Relaxed structures: I41/amd YPO4(110) on Fd-3m CoCr2O4(111)

2 cells of YPO4(110) on 2 of CoCr2O4(111), with [1-1-1] along [10-1]; the film is strained by +4.8% and −2.5% in the plane and −2.3% along its normal. The learned potential PET-MAD placed the film on the substrate, for up to three pairs of terminations. DFT then relaxed up to 6 Å on each side of the interface, with the rest of the substrate held and the rest of the film rigid, and the same atoms of each slab alone.

The interface (16 Co, 32 Cr, 128 O, 16 P and 16 Y atoms), relaxed in r2SCAN+rVV10:
208
Lattice="5.8707 0 0 0 10.1684 0 0 0 53.76" pbc="T T F"
O 2.184 3.088 6.951
Cr 2.866 2.005 8.176
Co 1.737 4.456 8.165
Co 5.843 0.048 8.992
O 4.244 1.067 9.114
O 1.621 0.98 9.261
O 1.299 5.906 9.279
O 0.018 8.397 9.349
O 3.04 8.525 9.424
O 2.966 3.366 9.526
O 0.11 3.473 9.515
Cr 1.552 7.594 10.158
Cr 2.911 0.007 10.426
Cr 4.47 2.659 10.455
Cr 4.488 7.843 10.489
Cr 1.524 2.584 10.58
Cr 0.226 5.072 10.585
O 5.838 6.776 11.404
O 2.999 1.666 11.483
O 2.983 6.966 11.524
O 0.018 1.855 11.608
O 4.623 4.227 11.646
O 1.611 9.259 11.584
O 4.287 9.349 11.65
O 1.425 4.159 11.773
Co 0.061 0.013 12.296
Co 3.032 5.167 12.266
Cr 2.902 8.482 12.833
Cr 0.006 3.39 12.91
Co 5.866 6.782 13.423
Co 2.943 1.684 13.452
O 1.339 2.616 14.127
O 4.532 2.616 14.127
O 0 4.936 14.127
O 1.596 7.7 14.127
O 4.275 7.7 14.127
O 2.935 10.02 14.127
O 0 0 14.232
O 2.935 5.084 14.232
Cr 0 1.695 15.273
Cr 1.468 4.237 15.273
Cr 4.403 4.237 15.273
Cr 2.935 6.779 15.273
Cr 1.468 9.321 15.273
Cr 4.403 9.321 15.273
O 0 3.389 16.314
O 2.935 8.474 16.314
O 1.339 0.773 16.419
O 4.532 0.773 16.419
O 2.935 3.538 16.419
O 1.596 5.857 16.419
O 4.275 5.857 16.419
O 0 8.622 16.419
Co 2.935 1.695 17.07
Co 0 6.779 17.07
Cr 0 0 17.669
Cr 2.935 5.084 17.669
Co 0 3.389 18.269
Co 2.935 8.474 18.269
O 0 1.546 18.92
O 1.596 4.311 18.92
O 4.275 4.311 18.92
O 2.935 6.631 18.92
O 1.339 9.395 18.92
O 4.532 9.395 18.92
O 2.935 1.695 19.025
O 0 6.779 19.025
Cr 1.468 0.847 20.066
Cr 4.403 0.847 20.066
Cr 2.935 3.389 20.066
Cr 1.468 5.932 20.066
Cr 4.403 5.932 20.066
Cr 0 8.474 20.066
O 0 0 21.107
O 2.935 5.084 21.107
O 2.935 0.148 21.212
O 1.596 2.468 21.212
O 4.275 2.468 21.212
O 0 5.232 21.212
O 1.339 7.552 21.212
O 4.532 7.552 21.212
Co 5.869 3.393 21.857
Co 2.933 8.466 21.915
Cr 2.935 1.684 22.444
Cr 5.856 6.796 22.47
Co 2.941 5.084 23.059
Co 0.032 10.11 23.075
O 1.625 0.879 23.719
O 4.284 0.9 23.685
O 2.935 3.223 23.691
O 1.325 6.005 23.687
O 4.521 6.016 23.707
O 0.002 3.356 23.796
O 0.001 8.293 23.757
O 2.897 8.467 23.892
Cr 3.038 0.016 24.837
Cr 1.498 2.512 24.836
Cr 4.386 2.545 24.836
Cr 5.848 5.07 24.829
Cr 1.482 7.475 24.91
Cr 4.394 7.589 24.951
O 2.946 1.659 25.86
O 1.353 4.162 25.909
O 5.865 6.712 25.908
O 2.917 6.83 25.914
O 5.867 1.88 25.997
O 4.545 4.133 25.954
O 4.341 9.279 25.951
Co 2.949 5.075 26.605
Co 5.579 0.157 26.691
Cr 0.087 3.388 27.181
O 0.915 0.292 28.187
O 1.32 7.96 28.302
O 1.409 3.342 28.353
O 4.446 2.967 28.508
O 3.817 5.413 28.452
P 1.16 9.231 29.116
Y 2.516 1.779 29.165
Y 5.55 6.774 29.239
P 4.131 4.208 29.374
O 2.39 9.672 29.926
O 5.77 8.948 29.991
O 5.377 4.699 30.134
O 3.034 3.788 30.334
O 4.329 1.268 30.736
O 1.406 6.369 30.708
O 3.834 7.166 30.729
O 0.914 2.008 30.802
P 5.531 1.658 31.612
Y 1.167 4.2 31.617
P 2.604 6.779 31.581
Y 4.061 9.325 31.582
O 2.307 8.046 32.402
O 5.774 0.412 32.489
O 5.264 2.92 32.454
O 2.868 5.564 32.479
O 2.862 0.434 33.11
O 2.326 2.933 33.142
O 5.812 5.511 33.122
O 5.258 8.004 33.117
P 2.601 1.675 33.979
Y 4.07 4.217 33.979
P 5.536 6.759 33.979
Y 1.134 9.301 33.979
O 1.387 1.284 34.834
O 3.816 2.063 34.833
O 4.323 6.368 34.834
O 0.88 7.148 34.833
O 5.791 3.827 35.491
O 2.348 4.606 35.493
O 2.855 8.911 35.491
O 5.283 9.69 35.493
Y 5.538 1.674 36.349
P 1.132 4.217 36.348
Y 2.602 6.758 36.349
P 4.067 9.302 36.348
O 3.791 0.38 37.201
O 1.41 2.97 37.199
O 0.855 5.464 37.201
O 4.345 8.054 37.199
O 0.856 0.38 37.868
O 4.345 2.972 37.865
O 3.791 5.464 37.868
O 1.409 8.056 37.865
Y 2.602 1.675 38.72
P 4.069 4.217 38.72
Y 5.537 6.759 38.72
P 1.133 9.301 38.72
O 2.855 3.826 39.576
O 5.283 4.606 39.575
O 5.79 8.91 39.576
O 2.348 9.69 39.575
O 4.323 1.285 40.232
O 0.88 2.064 40.235
O 1.388 6.369 40.232
O 3.815 7.148 40.235
P 5.535 1.675 41.089
Y 1.135 4.216 41.091
P 2.6 6.759 41.089
Y 4.07 9.3 41.091
O 5.803 0.432 41.953
O 5.267 2.919 41.952
O 2.867 5.516 41.953
O 2.332 8.003 41.952
O 2.858 0.427 42.596
O 2.343 2.924 42.597
O 5.793 5.511 42.596
O 5.279 8.008 42.597
P 2.601 1.675 43.448
P 5.537 6.759 43.448
Y 4.069 4.217 43.489
Y 1.134 9.302 43.489
O 1.374 1.307 44.3
O 3.83 2.041 44.298
O 4.31 6.391 44.3
O 0.895 7.125 44.298
O 5.74 3.932 45.07
O 2.397 4.506 45.071
O 2.805 9.016 45.07
O 5.332 9.59 45.071
Y 5.536 1.677 45.728
Y 2.6 6.761 45.728
P 1.133 4.219 45.973
P 4.068 9.303 45.973
O 3.98 0.428 46.779
O 1.221 2.925 46.777
O 1.045 5.512 46.779
O 4.157 8.009 46.777

The strained slab of I41/amd YPO4(110) alone (64 O, 16 P and 16 Y atoms), relaxed in r2SCAN+rVV10:
96
Lattice="5.8707 0 0 0 10.1684 0 0 0 32" pbc="T T F"
O 1.018 0.419 6.769
O 4.136 2.919 6.77
O 3.953 5.504 6.769
O 1.2 8.004 6.771
P 4.044 4.212 7.577
P 1.109 9.296 7.577
Y 2.576 1.67 7.792
Y 5.511 6.754 7.792
O 2.779 3.923 8.474
O 5.309 4.502 8.475
O 5.714 9.007 8.474
O 2.374 9.586 8.474
O 4.283 1.3 9.234
O 0.869 2.041 9.234
O 1.348 6.384 9.234
O 3.804 7.125 9.234
P 5.511 1.67 10.086
Y 1.109 4.212 10.052
P 2.576 6.754 10.086
Y 4.044 9.296 10.052
O 5.773 0.421 10.938
O 5.25 2.919 10.938
O 2.838 5.505 10.938
O 2.315 8.004 10.938
O 2.844 0.425 11.584
O 2.307 2.917 11.585
O 5.779 5.509 11.584
O 5.242 8.001 11.585
P 2.576 1.67 12.447
Y 4.045 4.212 12.447
P 5.511 6.755 12.447
Y 1.109 9.296 12.447
O 1.362 1.279 13.302
O 3.791 2.059 13.301
O 4.298 6.364 13.302
O 0.856 7.143 13.301
O 5.766 3.822 13.958
O 2.323 4.601 13.961
O 2.83 8.906 13.958
O 5.258 9.685 13.961
Y 5.513 1.669 14.817
P 1.107 4.213 14.815
Y 2.577 6.753 14.817
P 4.042 9.297 14.815
O 3.765 0.375 15.668
O 1.385 2.965 15.667
O 0.83 5.459 15.668
O 4.32 8.049 15.667
O 0.831 0.375 16.336
O 4.319 2.967 16.333
O 3.766 5.459 16.336
O 1.384 8.051 16.333
Y 2.577 1.67 17.188
P 4.043 4.212 17.188
Y 5.513 6.754 17.188
P 1.108 9.297 17.188
O 2.83 3.821 18.043
O 5.258 4.601 18.042
O 5.765 8.906 18.043
O 2.323 9.685 18.042
O 4.298 1.28 18.7
O 0.855 2.059 18.702
O 1.363 6.364 18.7
O 3.79 7.143 18.702
P 5.51 1.671 19.556
Y 1.109 4.211 19.558
P 2.575 6.755 19.556
Y 4.045 9.296 19.558
O 5.778 0.427 20.421
O 5.242 2.915 20.42
O 2.842 5.512 20.421
O 2.307 7.999 20.42
O 2.833 0.423 21.063
O 2.318 2.919 21.065
O 5.768 5.507 21.063
O 5.254 8.003 21.065
P 2.576 1.67 21.916
P 5.512 6.754 21.916
Y 4.044 4.213 21.957
Y 1.109 9.297 21.957
O 1.349 1.302 22.768
O 3.805 2.036 22.766
O 4.285 6.386 22.768
O 0.87 7.12 22.766
O 5.715 3.927 23.538
O 2.372 4.501 23.538
O 2.78 9.012 23.538
O 5.307 9.585 23.538
Y 5.511 1.672 24.195
Y 2.575 6.756 24.195
P 1.108 4.214 24.441
P 4.043 9.299 24.441
O 3.955 0.424 25.246
O 1.196 2.921 25.245
O 1.02 5.508 25.246
O 4.132 8.005 25.245

The interface (16 Co, 32 Cr, 128 O, 16 P and 16 Y atoms), relaxed in r2SCAN+rVV10:
208
Lattice="5.8707 0 0 0 10.1684 0 0 0 53.76" pbc="T T F"
O 2.19 3.092 6.844
Cr 2.866 2.006 8.068
Co 1.742 4.46 8.056
Co 5.843 0.047 8.884
O 4.243 1.068 9.006
O 1.621 0.98 9.151
O 1.301 5.906 9.171
O 0.018 8.396 9.241
O 3.04 8.525 9.315
O 2.966 3.367 9.418
O 0.11 3.472 9.407
Cr 1.552 7.595 10.05
Cr 2.912 0.006 10.317
Cr 4.47 2.659 10.347
Cr 4.488 7.843 10.381
Cr 1.524 2.584 10.472
Cr 0.226 5.072 10.476
O 5.838 6.775 11.295
O 2.999 1.665 11.375
O 2.983 6.965 11.416
O 0.018 1.855 11.499
O 4.623 4.227 11.537
O 1.611 9.259 11.474
O 4.288 9.349 11.542
O 1.425 4.16 11.664
Co 0.062 0.013 12.187
Co 3.032 5.167 12.157
Cr 2.902 8.482 12.724
Cr 0.006 3.39 12.801
Co 2.942 1.684 13.343
Co 5.866 6.782 13.316
O 1.339 2.616 14.018
O 4.532 2.616 14.018
O 0 4.936 14.018
O 1.596 7.7 14.018
O 4.275 7.7 14.018
O 2.935 10.02 14.018
O 0 0 14.123
O 2.935 5.084 14.123
Cr 0 1.695 15.164
Cr 1.468 4.237 15.164
Cr 4.403 4.237 15.164
Cr 2.935 6.779 15.164
Cr 1.468 9.321 15.164
Cr 4.403 9.321 15.164
O 0 3.389 16.205
O 2.935 8.474 16.205
O 1.339 0.773 16.31
O 4.532 0.773 16.31
O 2.935 3.538 16.31
O 1.596 5.857 16.31
O 4.275 5.857 16.31
O 0 8.622 16.31
Co 2.935 1.695 16.961
Co 0 6.779 16.961
Cr 0 0 17.561
Cr 2.935 5.084 17.561
Co 0 3.389 18.16
Co 2.935 8.474 18.16
O 0 1.546 18.811
O 1.596 4.311 18.811
O 4.275 4.311 18.811
O 2.935 6.631 18.811
O 1.339 9.395 18.811
O 4.532 9.395 18.811
O 2.935 1.695 18.916
O 0 6.779 18.916
Cr 1.468 0.847 19.957
Cr 4.403 0.847 19.957
Cr 2.935 3.389 19.957
Cr 1.468 5.932 19.957
Cr 4.403 5.932 19.957
Cr 0 8.474 19.957
O 0 0 20.998
O 2.935 5.084 20.998
O 2.935 0.148 21.103
O 1.596 2.468 21.103
O 4.275 2.468 21.103
O 0 5.232 21.103
O 1.339 7.552 21.103
O 4.532 7.552 21.103
Co 0.006 3.391 21.765
Co 2.94 8.466 21.779
Cr 2.935 1.699 22.331
Cr 5.864 6.779 22.372
Co 2.99 5.07 22.962
Co 0.061 10.111 22.956
O 4.318 0.915 23.51
O 1.643 0.882 23.587
O 2.965 3.225 23.607
O 1.355 5.976 23.588
O 0.084 3.373 23.72
O 4.583 5.984 23.653
O 0.032 8.295 23.659
O 2.956 8.424 23.742
Cr 3.109 10.135 24.645
Cr 4.475 2.514 24.697
Cr 1.518 7.484 24.749
Cr 1.505 2.461 24.775
Cr 0.044 5.056 24.803
Cr 4.451 7.604 24.897
O 3.04 1.613 25.685
O 0.09 6.742 25.765
O 2.938 6.813 25.825
O 0.02 1.797 25.858
O 4.596 4.052 25.925
O 4.227 9.287 25.881
O 1.366 4.058 25.989
Co 2.971 5.024 26.074
Co 4.216 0.682 26.974
Cr 5.855 3.176 27.213
O 4.556 2.126 28.093
O 1.907 9.963 28.318
O 1.486 2.341 28.445
O 4.767 7.264 28.4
O 5.219 4.705 28.499
P 1.698 1.016 29.222
P 4.905 6.01 29.246
Y 3.396 3.419 29.358
Y 0.41 8.561 29.383
O 3.599 5.659 30.026
O 0.461 0.598 30.071
O 2.899 1.304 30.16
O 0.216 6.381 30.199
O 2.122 8.179 30.817
O 4.548 8.955 30.817
O 5.014 3.117 30.921
O 1.606 3.857 30.858
Y 4.754 0.947 31.68
P 0.402 3.474 31.732
Y 1.894 5.996 31.682
P 3.34 8.555 31.68
O 3.623 7.299 32.517
O 0.665 2.202 32.556
O 0.165 4.716 32.606
O 3.063 9.787 32.552
O 3.598 2.219 33.219
O 3.075 4.715 33.207
O 0.678 7.309 33.212
O 0.121 9.8 33.208
Y 1.867 0.929 34.072
P 3.333 3.471 34.072
Y 4.802 6.013 34.072
P 0.398 8.555 34.072
O 2.12 3.08 34.927
O 4.548 3.86 34.926
O 5.055 8.164 34.927
O 1.613 8.944 34.926
O 3.588 0.539 35.583
O 0.145 1.318 35.586
O 0.653 5.623 35.583
O 3.08 6.402 35.586
P 4.8 0.929 36.44
Y 0.4 3.47 36.442
P 1.865 6.014 36.44
Y 3.335 8.554 36.442
O 4.523 2.176 37.293
O 2.143 4.766 37.292
O 1.588 7.26 37.293
O 5.078 9.85 37.292
O 1.588 2.176 37.961
O 5.077 4.768 37.958
O 4.524 7.26 37.961
O 2.142 9.852 37.958
P 1.866 0.929 38.813
Y 3.335 3.471 38.813
P 4.801 6.013 38.813
Y 0.399 8.555 38.813
O 0.652 0.538 39.668
O 3.081 1.318 39.667
O 3.588 5.622 39.668
O 0.145 6.402 39.667
O 5.056 3.081 40.325
O 1.613 3.86 40.327
O 2.12 8.165 40.325
O 4.548 8.944 40.327
Y 4.803 0.928 41.183
P 0.397 3.471 41.181
Y 1.867 6.012 41.183
P 3.332 8.556 41.181
O 0.665 2.228 42.046
O 0.129 4.715 42.045
O 3.6 7.312 42.046
O 3.065 9.8 42.045
O 3.591 2.223 42.688
O 3.076 4.72 42.69
O 0.655 7.308 42.688
O 0.141 9.804 42.69
P 3.334 3.471 43.541
P 0.399 8.555 43.541
Y 1.867 0.929 43.582
Y 4.802 6.014 43.582
O 2.107 3.103 44.393
O 4.563 3.837 44.391
O 5.042 8.187 44.393
O 1.628 8.921 44.391
O 3.538 0.644 45.163
O 0.194 1.218 45.164
O 0.602 5.728 45.163
O 3.129 6.302 45.164
Y 0.398 3.473 45.82
Y 3.333 8.557 45.82
P 4.801 0.931 46.066
P 1.865 6.015 46.066
O 4.713 2.224 46.871
O 1.954 4.722 46.87
O 1.778 7.309 46.871
O 4.889 9.806 46.87
